Relaxed point defects in LiAl5Te2Sb4 (C2)

Each is one defect in a periodic cell, named by the atoms that it adds and removes. Nearby atoms may have rearranged, and its site needn't be the most stable one. Unless it was free, the lattice is the bulk crystal's, which may come from another functional.

One interstitial Sb atom (Al20Li4Sb17Te8, charge -3), relaxed in r2SCAN+rVV10:
49
Lattice="4.1943 -9.1846 5.5191 4.1943 9.1846 5.5191 -5.4619 0 11.036" pbc="T T T"
Li 0.037 -0.002 0.097
Sb 0.814 -1.738 1.995
Al 1.844 -0.635 4.138
Al 4.118 2.836 5.546
Sb 0.271 0.259 5.973
Sb 2.578 -2.203 6.203
Sb 2.054 4.394 6.161
Al -0.177 -2.478 6.613
Al 0.023 2.836 6.979
Te 5.141 -5.025 7.596
Sb 4.7 1.333 7.642
Sb -2.376 -1.383 7.667
Li 2.439 -5.728 7.838
Al 2.449 -0.162 7.958
Al 2.875 6 8.158
Te 0.195 -4.406 8.647
Sb 0.74 1.484 9.249
Al 5.576 -3.184 9.608
Al 5.442 2.925 9.682
Al -1.235 -0.279 9.795
Sb 3.37 -1.757 10.155
Sb 3.522 4.651 10.354
Te 2.527 -6.122 10.5
Te -3.206 1.377 10.465
Li 1.646 -8.822 11.013
Al 1.616 -3.63 10.965
Al 1.575 3.022 11.215
Te 6.188 1.415 11.689
Sb -0.446 -1.968 11.784
Sb -0.439 4.581 11.935
Al 4.237 -0.327 12.309
Al -2.646 -3.311 12.495
Al -2.33 2.798 12.458
Sb 2.267 1.297 13.108
Te 2.4 -4.476 13.524
Li 0.464 -6.427 13.681
Al 0.254 -0.312 13.766
Al 0.006 6.125 14.067
Te -1.864 -5.053 14.461
Sb 5.266 -1.411 14.511
Sb -1.787 1.208 14.504
Al 2.728 2.922 15.154
Al 3.294 -2.926 15.401
Sb 0.976 -1.734 15.905
Sb 0.696 4.393 15.966
Al -0.848 -3.572 16.483
Te 3.377 1.387 17.214
Al 1.36 -0.158 18.022
Sb 2.101 -1.556 20.14

One interstitial Sb atom (Al20Li4Sb17Te8, charge +2, atomic moments summing to 0.5 μB), loosely relaxed in r2SCAN+rVV10:
49
Lattice="4.1943 -9.1846 5.5191 4.1943 9.1846 5.5191 -5.4619 0 11.036" pbc="T T T"
Sb 0.691 -1.515 2.05
Al 1.581 -0.303 4.189
Te -0.018 1.798 4.72
Sb -1.65 -0.953 5.167
Sb 2.288 4.542 6.192
Sb 2.126 -1.779 6.34
Al 0.015 -3.292 7.005
Al 0.321 3.031 7.007
Te 4.994 -4.757 7.515
Sb 4.902 1.338 7.564
Sb -2.057 -1.818 7.803
Li 2.867 -6.262 8.174
Al 2.854 -0.164 8.311
Al 2.977 6.023 8.297
Sb 0.783 1.356 9.003
Te 0.747 -4.894 9.114
Al 5.727 -3.161 9.605
Al -1.294 -0.131 9.729
Al 5.506 2.848 9.673
Sb 3.563 -1.74 10.326
Te -3.295 1.44 10.34
Sb 3.529 4.441 10.382
Li 1.644 -7.471 11.033
Li -5.418 0.001 11.012
Al 1.49 2.895 11.048
Al 1.472 -3.185 11.053
Te 6.275 1.384 11.698
Sb -0.562 4.424 11.724
Sb -0.63 -1.743 11.762
Al 4.251 -0.133 12.36
Al -2.557 2.846 12.411
Al -2.805 -3.143 12.499
Te 2.209 -4.835 13.051
Sb 2.217 1.389 13.104
Al 0.162 -0.153 13.735
Li 0.014 -6.335 13.774
Al -0.065 5.959 13.829
Sb 4.883 -1.846 14.309
Te -2.043 -4.786 14.529
Sb -1.882 1.328 14.487
Al 2.854 -3.27 15.203
Al 2.706 2.884 15.252
Sb 0.775 -1.744 15.768
Sb 0.75 4.498 15.921
Al -1.274 -3.209 16.544
Al -1.238 2.868 16.548
Te 3.371 1.335 17.24
Al 1.424 -0.31 17.917
Sb 2.245 -1.568 20.049

One interstitial Sb atom (Al20Li4Sb17Te8, charge -2, atomic moments summing to 0.4 μB), relaxed in r2SCAN+rVV10:
49
Lattice="4.1943 -9.1846 5.5191 4.1943 9.1846 5.5191 -5.4619 0 11.036" pbc="T T T"
Sb 0.805 -1.748 1.934
Al 1.755 -0.416 3.966
Sb -0.04 0.4 5.584
Al 4.155 2.827 5.563
Sb 2.106 4.386 6.169
Sb 2.295 -1.82 6.254
Al -0.253 -2.696 6.656
Al 0.125 2.763 6.912
Te 5.07 -4.937 7.57
Sb -2.33 -1.396 7.641
Sb 4.826 1.359 7.669
Li 2.487 -5.864 7.88
Al 2.874 6.012 8.169
Al 2.784 -0.211 8.35
Te 0.274 -4.455 8.67
Sb 0.783 1.375 9.148
Al 5.693 -3.222 9.607
Al 5.506 2.935 9.717
Al -1.209 -0.318 9.782
Sb 3.501 -1.881 10.312
Sb 3.509 4.575 10.316
Te -3.175 1.356 10.443
Te 2.5 -6.272 10.468
Li 1.421 -8.889 11.024
Al 1.621 -3.675 11.039
Li -5.391 -0.018 11.07
Al 1.561 2.938 11.143
Te 6.232 1.365 11.678
Sb -0.424 -1.969 11.784
Sb -0.425 4.556 11.875
Al 4.278 -0.32 12.373
Al -2.384 2.871 12.398
Al -2.634 -3.302 12.488
Sb 2.275 1.29 13.095
Te 2.434 -4.598 13.51
Al 0.233 -0.277 13.747
Li 0.359 -6.333 13.799
Al 0.076 6.06 14.026
Sb -1.78 1.309 14.452
Te -1.893 -4.883 14.598
Sb 5.222 -1.462 14.552
Al 2.752 2.901 15.146
Al 3.213 -2.965 15.364
Sb 0.915 -1.692 15.895
Sb 0.739 4.371 15.971
Al -1.07 -3.296 16.626
Te 3.36 1.482 17.29
Al 1.427 -0.168 18.009
Sb 2.191 -1.589 20.092

One interstitial Al atom (Al21Li4Sb16Te8, charge +3), relaxed in r2SCAN+rVV10:
49
Lattice="4.1943 -9.1846 5.5191 4.1943 9.1846 5.5191 -5.4619 0 11.036" pbc="T T T"
Sb 0.545 -1.56 2.217
Al 1.554 -0.142 4.273
Al -0.985 -1.604 4.822
Te -0.567 1.344 4.91
Li 4.142 -9.162 5.609
Sb 2.118 4.415 6.023
Sb 2.179 -1.717 6.355
Al 0.148 2.922 6.947
Al 0.146 -3.303 7.109
Te 4.954 -4.764 7.526
Sb -1.893 -1.712 7.565
Sb 4.89 1.446 7.555
Al 2.722 5.894 8.109
Li 2.921 -6.368 8.284
Al 2.856 -0.063 8.339
Sb 0.787 1.439 9.035
Te 0.826 -4.878 9.144
Al 5.735 -3.089 9.526
Al 5.521 2.992 9.618
Al -1.268 -0.113 9.667
Sb 3.581 -1.672 10.322
Te -3.329 1.369 10.366
Sb 3.495 4.558 10.389
Al 1.478 -3.121 11.071
Al 1.471 2.959 11.104
Te 6.22 1.541 11.663
Sb -0.581 4.488 11.723
Sb -0.656 -1.687 11.755
Al 4.279 -0.063 12.35
Al -2.59 2.892 12.353
Al -2.811 -3.104 12.546
Te 2.248 -4.705 13.097
Sb 2.205 1.422 13.134
Al 0.046 6.094 13.739
Li 0.155 -6.263 13.839
Al 0.136 -0.129 13.757
Sb 5.016 -1.607 14.43
Te -1.981 -4.726 14.526
Sb -1.92 1.401 14.464
Al 2.964 -3.14 15.197
Al 2.739 2.966 15.244
Sb 0.837 -1.655 15.815
Sb 0.77 4.619 15.88
Al -1.213 -3.159 16.546
Al -1.212 2.946 16.505
Li 5.438 0.078 16.621
Te 3.395 1.514 17.301
Al 1.465 -0.159 17.953
Sb 2.3 -1.506 20.049

One interstitial Al atom (Al21Li4Sb16Te8, charge +2, atomic moments summing to 0.4 μB), loosely relaxed in r2SCAN+rVV10:
49
Lattice="4.1943 -9.1846 5.5191 4.1943 9.1846 5.5191 -5.4619 0 11.036" pbc="T T T"
Sb 0.615 -1.568 2.115
Al 1.56 -0.19 4.182
Al -0.96 -1.521 4.92
Te -0.536 1.367 4.88
Li 4.186 -9.161 5.559
Sb 2.131 4.449 6.078
Sb 2.152 -1.716 6.319
Al 0.166 2.916 6.931
Al 0.063 -3.253 7.069
Te 4.959 -4.773 7.533
Sb -1.985 -1.647 7.601
Sb 4.882 1.415 7.558
Al 2.796 5.946 8.165
Li 2.867 -6.327 8.285
Al 2.84 -0.092 8.318
Sb 0.777 1.417 9.025
Te 0.774 -4.84 9.127
Al 5.73 -3.112 9.545
Al 5.508 2.951 9.64
Al -1.272 -0.134 9.696
Sb 3.577 -1.688 10.314
Te -3.298 1.406 10.37
Sb 3.502 4.525 10.388
Al 1.48 -3.131 11.071
Al 1.478 2.942 11.084
Te 6.246 1.501 11.676
Sb -0.555 4.509 11.714
Sb -0.635 -1.695 11.778
Al 4.292 -0.1 12.359
Al -2.554 2.915 12.363
Al -2.793 -3.123 12.511
Te 2.253 -4.716 13.089
Sb 2.215 1.4 13.116
Li 0.141 -6.25 13.841
Al 0.132 -0.118 13.772
Al 0.048 6.083 13.774
Te -2.001 -4.739 14.534
Sb 5.032 -1.581 14.469
Sb -1.919 1.42 14.473
Al 2.989 -3.127 15.176
Al 2.728 2.945 15.23
Sb 0.829 -1.682 15.803
Sb 0.762 4.577 15.882
Al -1.229 2.946 16.532
Al -1.234 -3.166 16.555
Li 5.436 0.136 16.656
Te 3.364 1.525 17.313
Al 1.454 -0.189 17.939
Sb 2.281 -1.523 20.042

Te in place of one Li atom (Al20Li3Sb16Te9, charge +1), relaxed in r2SCAN+rVV10:
48
Lattice="4.1943 -9.1846 5.5191 4.1943 9.1846 5.5191 -5.4619 0 11.036" pbc="T T T"
Te 0.202 0.657 0.744
Sb 0.72 -1.695 2.264
Al 1.437 -0.141 4.291
Te -0.593 1.404 4.877
Sb 2.145 4.495 6.098
Sb 2.116 -1.736 6.31
Al 0.184 2.898 6.86
Al -0.049 -3.188 6.952
Te 4.961 -4.787 7.455
Sb -2.041 -1.606 7.542
Sb 4.945 1.331 7.504
Al 2.661 6.06 8.186
Li 2.925 -6.358 8.264
Al 2.871 -0.128 8.276
Te 0.726 -4.83 9.001
Sb 0.828 1.408 8.973
Al 5.758 -3.148 9.481
Al -1.096 -0.333 9.609
Al 5.416 2.925 9.556
Sb 3.536 -1.805 10.214
Te -2.904 1.502 10.289
Sb 3.48 4.56 10.285
Al 1.467 -3.243 11.014
Al 1.465 2.975 11.018
Li 1.449 9.163 11.05
Sb -0.525 4.581 11.705
Sb -0.567 -1.739 11.803
Te 5.72 1.619 11.818
Al -2.718 -3.199 12.356
Al 4.019 -0.325 12.353
Al -2.472 2.975 12.426
Sb 2.084 1.382 13.049
Te 2.213 -4.816 13.051
Li 0.048 -6.347 13.786
Al 0.047 -0.114 13.818
Al 0.079 6.127 13.803
Te -2.054 -4.762 14.512
Sb 4.936 -1.528 14.485
Sb -2.012 1.394 14.511
Al 2.968 -3.157 15.081
Al 2.761 2.861 15.167
Sb 0.82 -1.717 15.778
Sb 0.765 4.474 15.813
Al -1.265 -3.148 16.527
Al -1.257 2.923 16.553
Te 3.481 1.401 17.201
Al 1.548 -0.268 17.914
Sb 2.284 -1.518 20.1

Te in place of one Li atom (Al20Li3Sb16Te9, charge +3), relaxed in r2SCAN+rVV10:
48
Lattice="4.1943 -9.1846 5.5191 4.1943 9.1846 5.5191 -5.4619 0 11.036" pbc="T T T"
Sb 0.687 -1.748 2.221
Al 1.406 -0.078 4.221
Te -0.602 1.46 4.838
Al 4.197 -3.12 5.521
Sb 2.091 -1.695 6.244
Sb 2.151 4.472 6.182
Al 0.154 2.894 6.881
Al -0.053 -3.129 6.974
Te 4.955 -4.765 7.507
Sb -2.025 -1.511 7.546
Sb 4.921 1.394 7.553
Al 2.851 -0.109 8.234
Li 2.839 -6.263 8.28
Al 2.652 6.028 8.267
Te 0.704 -4.778 8.999
Sb 0.824 1.414 8.987
Al 5.615 -3.215 9.644
Al 5.436 2.963 9.615
Al -1.087 -0.306 9.667
Sb 3.494 -1.737 10.227
Te -2.932 1.513 10.271
Sb 3.485 4.556 10.367
Li 1.468 -9.15 11.035
Al 1.467 -3.23 11.035
Al 1.47 2.959 11.039
Sb -0.543 4.561 11.707
Sb -0.561 -1.737 11.841
Te 5.864 1.51 11.794
Al -2.678 -3.218 12.427
Al 4.024 -0.312 12.404
Al -2.499 2.967 12.452
Te 2.23 -4.775 13.072
Sb 2.11 1.406 13.087
Li 0.091 -6.262 13.792
Al 0.081 -0.113 13.841
Al 0.286 6.029 13.808
Sb 4.961 -1.512 14.525
Sb -1.99 1.396 14.513
Te -2.023 -4.765 14.567
Al 2.989 -3.129 15.099
Al 2.781 2.891 15.191
Sb 0.841 -1.7 15.83
Sb 0.783 4.468 15.89
Te -1.258 -9.168 16.557
Al -1.266 2.935 16.552
Te 3.537 1.457 17.233
Al 1.528 -0.08 17.852
Sb 2.251 -1.744 19.854

Te in place of one Li atom (Al20Li3Sb16Te9, charge -1), loosely relaxed in r2SCAN+rVV10:
48
Lattice="4.1943 -9.1846 5.5191 4.1943 9.1846 5.5191 -5.4619 0 11.036" pbc="T T T"
Sb 0.546 -1.525 2.095
Al 1.346 -0.21 4.24
Te -0.561 1.549 4.727
Al 4.114 2.935 5.439
Al 4.12 -3.397 5.451
Li 4.159 -8.918 5.724
Sb 2.098 -1.846 6.263
Sb 2.175 4.484 6.426
Te 4.287 -5.601 6.934
Al 0.116 2.859 6.851
Al -0.028 -3.288 7.037
Sb -2.037 -1.668 7.452
Sb 4.831 1.338 7.467
Al 2.813 -0.212 8.227
Al 2.787 6.093 8.447
Sb 0.735 1.302 8.933
Te 0.771 -4.939 9.02
Al -1.285 -0.332 9.58
Al 5.369 2.837 9.604
Te -3.227 1.283 10.23
Al 5.787 -2.742 10.282
Sb 3.376 -1.657 10.393
Sb 3.455 4.45 10.427
Li 1.512 -9.111 11.009
Al 1.366 -3.283 11.026
Al 1.391 2.884 10.976
Sb -0.659 4.436 11.626
Te 5.97 1.385 11.679
Sb -0.697 -1.771 11.758
Al -2.756 2.882 12.287
Al -2.947 -3.102 12.409
Al 4.014 -0.159 12.474
Te 2.152 -4.831 13.06
Sb 2.006 1.437 13.124
Al 0.072 6.064 13.693
Li -0.016 -6.37 13.768
Al -0.035 -0.13 13.763
Te -2.194 -4.808 14.338
Sb -2.118 1.391 14.447
Sb 4.905 -1.549 14.531
Al 2.911 -3.152 15.078
Al 2.688 2.972 15.187
Sb 0.69 -1.773 15.736
Sb 0.663 4.549 15.819
Te 3.406 1.397 17.142
Al 1.436 -0.231 17.857
Te 0.626 -3.559 18.951
Sb 2.423 -1.353 20.09

Te in place of one Li atom (Al20Li3Sb16Te9, charge -3), loosely relaxed in r2SCAN+rVV10:
48
Lattice="4.1943 -9.1846 5.5191 4.1943 9.1846 5.5191 -5.4619 0 11.036" pbc="T T T"
Sb 0.508 -1.408 2.091
Al 1.379 -0.186 4.27
Te -0.513 1.619 4.702
Al 4.143 3.011 5.548
Al 4.093 -3.586 5.681
Li 4.229 -8.651 5.771
Te 3.143 -6.002 6.269
Sb 2.188 -1.774 6.306
Sb 2.183 4.702 6.275
Al 0.173 3.028 6.773
Al 0.04 -3.194 7.036
Sb -1.909 -1.504 7.527
Sb 4.937 1.432 7.572
Te 5.459 -4.332 8.004
Al 2.866 -0.14 8.308
Al 2.829 6.076 8.445
Sb 0.826 1.485 8.885
Te 0.646 -4.981 9.005
Al -1.223 -0.052 9.635
Al 5.725 2.875 9.757
Al 5.942 -2.46 9.995
Sb 3.242 -1.891 10.303
Te -3.142 1.604 10.433
Sb 3.628 4.434 10.43
Li 1.545 -9.066 10.982
Al 1.178 -3.333 10.978
Al 1.543 2.911 11.014
Te 5.788 0.273 11.134
Sb -0.71 -1.616 11.73
Sb -0.48 4.468 11.702
Al -2.966 -2.917 12.3
Al 3.836 -0.534 12.543
Al -2.504 3.046 12.585
Te 2.115 -4.819 13.043
Sb 2.038 1.339 13.132
Al 0.2 6.17 13.642
Li -0.1 -6.308 13.831
Al 0.014 -0.218 13.891
Te -2.107 -4.498 14.166
Sb -2.006 1.362 14.598
Sb 4.88 -1.676 14.656
Al 2.866 -3.237 15.171
Al 2.621 2.935 15.195
Sb 0.664 4.608 15.781
Sb 0.664 -1.89 15.88
Te 3.426 1.417 17.152
Al 1.48 -0.243 17.886
Sb 2.64 -1.266 20.024

Te in place of one Li atom (Al20Li3Sb16Te9, charge -2, atomic moments summing to 0.5 μB), loosely relaxed in r2SCAN+rVV10:
48
Lattice="4.1943 -9.1846 5.5191 4.1943 9.1846 5.5191 -5.4619 0 11.036" pbc="T T T"
Sb 0.525 -1.399 2.072
Al 1.359 -0.179 4.268
Te -0.528 1.62 4.704
Al 4.183 2.993 5.515
Al 4.073 -3.506 5.598
Li 4.151 -8.765 5.676
Te 3.063 -6.122 6.277
Sb 2.149 -1.761 6.324
Sb 2.202 4.601 6.298
Al 0.177 2.965 6.805
Al -0.009 -3.166 7.071
Sb 4.948 1.46 7.541
Sb -1.98 -1.501 7.557
Te 5.339 -4.511 7.848
Al 2.907 -0.121 8.3
Al 2.836 6.099 8.407
Sb 0.836 1.452 8.921
Te 0.696 -4.923 9.032
Al -1.222 -0.077 9.647
Al 5.662 3.009 9.679
Al 5.921 -2.857 9.825
Sb 3.427 -1.815 10.331
Te -3.183 1.532 10.411
Sb 3.594 4.505 10.434
Li 1.556 -9.057 11.013
Al 1.32 -3.28 11
Al 1.55 2.925 11.023
Te 5.612 0.625 11.157
Sb -0.63 -1.613 11.735
Sb -0.487 4.473 11.718
Al -2.91 -2.887 12.309
Al -2.472 2.953 12.517
Al 3.846 -0.456 12.642
Te 2.165 -4.801 13.063
Sb 2.029 1.393 13.173
Al 0.138 6.163 13.702
Li -0.03 -6.303 13.816
Al 0.025 -0.192 13.899
Te -2.057 -4.506 14.178
Sb -2.015 1.352 14.591
Sb 4.918 -1.66 14.683
Al 2.886 -3.217 15.186
Al 2.676 2.965 15.238
Sb 0.7 4.616 15.815
Sb 0.681 -1.857 15.879
Te 3.441 1.406 17.187
Al 1.467 -0.23 17.896
Sb 2.484 -1.338 20.076

Te in place of one Al atom (Al19Li4Sb16Te9, charge +3), relaxed in r2SCAN+rVV10:
48
Lattice="4.1943 -9.1846 5.5191 4.1943 9.1846 5.5191 -5.4619 0 11.036" pbc="T T T"
Sb 0.727 -1.46 2.048
Al 1.366 -0.236 4.289
Te -0.569 1.394 4.94
Li 4.196 -9.123 5.52
Al 4.195 -3.198 5.521
Sb 2.113 -1.764 6.311
Sb 2.018 4.782 6.324
Al 0.142 2.927 6.914
Al -0.03 -3.197 7.033
Te 4.926 -4.785 7.566
Sb -2.057 -1.672 7.698
Sb 4.981 1.243 7.719
Li 2.849 -6.393 8.306
Al 2.758 -0.151 8.291
Al 3.006 6.16 8.423
Te 0.778 -4.809 9.034
Sb 0.751 1.414 8.995
Al 5.687 -3.064 9.511
Al -1.299 -0.156 9.706
Al 5.511 2.978 9.734
Sb 3.528 -1.691 10.304
Te -3.288 1.423 10.384
Sb 3.505 4.509 10.427
Al 1.468 -3.183 11.035
Al 1.464 2.937 11.037
Li 1.455 9.046 11.036
Sb -0.575 4.511 11.645
Te 6.215 1.42 11.688
Sb -0.594 -1.693 11.768
Al -2.582 2.98 12.337
Al 4.226 -0.158 12.371
Al -2.75 -3.069 12.563
Te 2.155 -4.812 13.034
Sb 2.176 1.413 13.077
Al -0.078 6.162 13.648
Li 0.082 -6.39 13.768
Al 0.167 -0.151 13.783
Sb 4.987 -1.674 14.377
Sb -2.059 1.242 14.351
Te -1.994 -4.787 14.512
Al 2.959 -3.199 15.038
Al 2.792 2.931 15.154
Sb 0.922 4.788 15.739
Sb 0.814 -1.766 15.76
Te -1.261 2.956 16.551
Te 3.493 1.405 17.136
Al 1.562 -0.234 17.781
Sb 2.208 -1.451 20.02

Sb in place of one Li atom (Al20Li3Sb17Te8, charge +4), loosely relaxed in r2SCAN+rVV10:
48
Lattice="4.1943 -9.1846 5.5191 4.1943 9.1846 5.5191 -5.4619 0 11.036" pbc="T T T"
Sb 0.725 -1.741 2.325
Al 1.465 -0.022 4.274
Te -0.573 1.483 4.843
Sb 2.158 4.505 6.192
Sb 2.076 -1.692 6.264
Al 0.143 2.939 6.88
Al -0.066 -3.131 6.991
Te 4.947 -4.706 7.522
Sb -2.088 -1.543 7.5
Sb 4.851 1.404 7.558
Li 2.885 -6.243 8.297
Al 2.761 -0.092 8.272
Al 2.706 5.974 8.33
Te 0.73 -4.765 8.998
Sb 0.686 1.415 8.991
Al -1.244 -0.319 9.649
Al 5.513 2.959 9.579
Al 5.598 -3.181 9.661
Sb 3.498 -1.694 10.258
Te -3.288 1.415 10.371
Sb 3.526 4.476 10.424
Li 1.47 -9.095 11.035
Al 1.466 -3.205 11.037
Al 1.467 2.907 11.034
Sb -0.592 4.475 11.646
Te 6.225 1.41 11.703
Sb -0.566 -1.692 11.814
Al -2.662 -3.184 12.413
Al 4.18 -0.321 12.422
Al -2.578 2.962 12.499
Te 2.2 -4.765 13.074
Sb 2.253 1.417 13.077
Al 0.226 5.974 13.743
Li 0.05 -6.249 13.774
Al 0.176 -0.089 13.798
Te -2.01 -4.712 14.55
Sb -1.916 1.405 14.515
Sb 5.021 -1.542 14.573
Al 2.998 -3.13 15.082
Al 2.791 2.939 15.191
Sb 0.858 -1.688 15.807
Sb 0.774 4.503 15.88
Al -1.263 -3.076 16.553
Al -1.264 2.968 16.556
Sb -1.26 8.919 16.554
Te 3.511 1.481 17.224
Al 1.471 -0.02 17.798
Sb 2.21 -1.738 19.747

Sb in place of one Li atom (Al20Li3Sb17Te8, charge -2), loosely relaxed in r2SCAN+rVV10:
48
Lattice="4.1943 -9.1846 5.5191 4.1943 9.1846 5.5191 -5.4619 0 11.036" pbc="T T T"
Sb 0.544 -1.497 2.076
Al 1.369 -0.219 4.245
Te -0.56 1.513 4.772
Al 4.105 2.925 5.431
Al 4.124 -3.504 5.492
Li 4.288 -8.747 5.773
Sb 2.118 -1.865 6.25
Sb 2.167 4.498 6.393
Al 0.124 2.865 6.865
Al -0.018 -3.29 7.02
Sb 4.184 -5.64 7.068
Sb 4.841 1.316 7.444
Sb -2.044 -1.697 7.461
Al 2.829 -0.229 8.218
Al 2.793 6.094 8.42
Sb 0.772 1.303 8.935
Te 0.752 -4.943 9.027
Al -1.248 -0.339 9.556
Al 5.364 2.839 9.565
Al 5.871 -2.7 10.22
Te -3.133 1.338 10.174
Sb 3.414 -1.67 10.385
Sb 3.451 4.447 10.41
Li 1.496 -9.134 11.025
Al 1.383 -3.272 11.016
Al 1.367 2.907 10.988
Te 5.988 1.401 11.645
Sb -0.697 4.438 11.655
Sb -0.69 -1.771 11.752
Al -2.855 2.899 12.286
Al -2.961 -3.096 12.378
Al 4.031 -0.153 12.459
Te 2.151 -4.823 13.056
Sb 2.015 1.434 13.118
Al -0.003 6.109 13.706
Li -0.044 -6.365 13.751
Al -0.024 -0.143 13.78
Te -2.218 -4.8 14.299
Sb -2.11 1.388 14.424
Sb 4.904 -1.557 14.519
Al 2.899 -3.15 15.099
Al 2.671 2.966 15.197
Sb 0.665 -1.798 15.757
Sb 0.642 4.551 15.796
Te 3.388 1.371 17.14
Al 1.441 -0.303 17.908
Te 0.535 -3.647 18.917
Sb 2.473 -1.239 20.203

Sb in place of one Li atom (Al20Li3Sb17Te8, charge -4), loosely relaxed in r2SCAN+rVV10:
48
Lattice="4.1943 -9.1846 5.5191 4.1943 9.1846 5.5191 -5.4619 0 11.036" pbc="T T T"
Sb 0.476 -1.387 2.103
Al 1.383 -0.178 4.28
Te -0.514 1.628 4.718
Al 4.139 3.014 5.56
Li 4.264 -8.664 5.738
Al 4.086 -3.638 5.673
Sb 3.252 -6.076 6.277
Sb 2.218 -1.764 6.298
Sb 2.181 4.716 6.299
Al 0.165 3.045 6.784
Al 0.085 -3.215 7.006
Sb -1.876 -1.54 7.511
Sb 4.948 1.435 7.585
Te 5.442 -4.293 8.067
Al 2.885 -0.144 8.313
Al 2.818 6.076 8.478
Sb 0.855 1.49 8.872
Te 0.68 -4.997 8.987
Al -1.177 -0.064 9.6
Al 5.817 2.908 9.742
Al 5.967 -2.415 10.047
Sb 3.223 -1.9 10.316
Te -3.102 1.566 10.409
Sb 3.648 4.411 10.418
Li 1.54 -9.07 11.004
Al 1.155 -3.337 10.979
Al 1.537 2.921 11.013
Te 5.817 0.219 11.151
Sb -0.721 -1.605 11.717
Sb -0.522 4.445 11.698
Al -3.005 -2.874 12.255
Al 3.836 -0.544 12.547
Al -2.599 3.055 12.578
Te 2.074 -4.84 13.05
Sb 2.036 1.34 13.134
Al 0.2 6.166 13.605
Li -0.214 -6.317 13.934
Al 0.001 -0.216 13.89
Te -2.142 -4.425 14.119
Sb -2.018 1.378 14.589
Sb 4.852 -1.686 14.676
Al 2.835 -3.247 15.17
Al 2.631 2.954 15.187
Sb 0.652 4.618 15.755
Sb 0.641 -1.893 15.883
Te 3.426 1.446 17.163
Al 1.479 -0.235 17.87
Sb 2.665 -1.256 19.993

Sb in place of one Li atom (Al20Li3Sb17Te8, charge +1, atomic moments summing to 0.4 μB), relaxed in r2SCAN+rVV10:
48
Lattice="4.1943 -9.1846 5.5191 4.1943 9.1846 5.5191 -5.4619 0 11.036" pbc="T T T"
Sb 0.616 -1.779 2.26
Al 1.391 -0.127 4.206
Te -0.6 1.456 4.846
Al 4.169 -3.16 5.534
Al 4.178 2.939 5.511
Sb 2.128 4.478 6.191
Sb 2.08 -1.702 6.261
Al 0.133 2.905 6.894
Al -0.099 -3.103 6.998
Te 4.887 -4.801 7.533
Sb -2.057 -1.468 7.618
Sb 4.929 1.428 7.561
Li 2.759 -6.352 8.232
Al 2.873 -0.098 8.226
Al 2.656 5.972 8.334
Te 0.682 -4.764 9.012
Sb 0.838 1.4 8.975
Al 5.554 -3.223 9.637
Al -1.211 -0.151 9.717
Al 5.456 2.907 9.718
Te -2.78 1.921 10.177
Sb 3.489 -1.68 10.26
Sb 3.477 4.502 10.428
Sb -4.885 -0.333 10.849
Al 1.419 -3.133 11.011
Li 1.478 9.161 11.022
Al 1.451 2.926 11.054
Te 6.204 1.334 11.664
Sb -0.491 4.591 11.744
Sb -0.662 -1.694 11.826
Al 4.181 -0.206 12.382
Al -2.765 -3.201 12.505
Al -2.485 3.05 12.482
Te 2.196 -4.709 13.011
Sb 2.147 1.381 13.092
Li 0.036 -6.229 13.688
Al 0.082 -0.123 13.828
Al 0.214 6.092 13.822
Sb 4.944 -1.547 14.505
Sb -2.002 1.391 14.504
Te -2.034 -4.798 14.583
Al 2.964 -3.139 15.118
Al 2.737 2.905 15.2
Sb 0.797 -1.714 15.829
Sb 0.756 4.509 15.903
Te 3.511 1.399 17.197
Al 1.492 -0.135 17.883
Sb 2.143 -1.8 19.86

Sb in place of one Li atom (Al20Li3Sb17Te8, charge -1, atomic moments summing to 0.5 μB), relaxed in r2SCAN+rVV10:
48
Lattice="4.1943 -9.1846 5.5191 4.1943 9.1846 5.5191 -5.4619 0 11.036" pbc="T T T"
Sb 0.568 -1.535 2.082
Al 1.373 -0.215 4.221
Te -0.539 1.577 4.695
Al 4.135 2.936 5.446
Al 4.099 -3.41 5.615
Li 4.214 -8.894 5.725
Sb 2.068 -1.814 6.282
Sb 2.174 4.504 6.364
Al 0.122 2.891 6.842
Al -0.058 -3.259 7.027
Sb 4.162 -5.765 7.077
Sb -2.068 -1.637 7.45
Sb 4.845 1.345 7.474
Al 2.808 -0.18 8.233
Al 2.788 6.093 8.41
Sb 0.73 1.328 8.924
Te 0.762 -4.918 9.003
Al -1.29 -0.312 9.577
Al 5.385 2.851 9.6
Al 5.807 -2.748 10.167
Te -3.219 1.336 10.218
Sb 3.395 -1.658 10.37
Sb 3.462 4.463 10.406
Li 1.498 -9.094 10.971
Al 1.372 -3.263 11.007
Al 1.395 2.907 10.973
Te 5.982 1.368 11.66
Sb -0.667 4.419 11.659
Sb -0.692 -1.759 11.752
Al -2.783 2.855 12.348
Al -2.915 -3.126 12.439
Al 4.024 -0.184 12.475
Te 2.154 -4.812 13.043
Sb 2.03 1.435 13.103
Li -0.015 -6.351 13.745
Al 0.037 6.083 13.708
Al 0.003 -0.143 13.767
Te -2.159 -4.806 14.416
Sb 4.9 -1.574 14.534
Sb -2.073 1.367 14.467
Al 2.893 -3.164 15.111
Al 2.691 2.96 15.181
Sb 0.663 -1.787 15.751
Sb 0.683 4.551 15.822
Te 3.407 1.394 17.143
Al 1.439 -0.247 17.863
Te 0.544 -3.674 18.805
Sb 2.421 -1.323 20.121
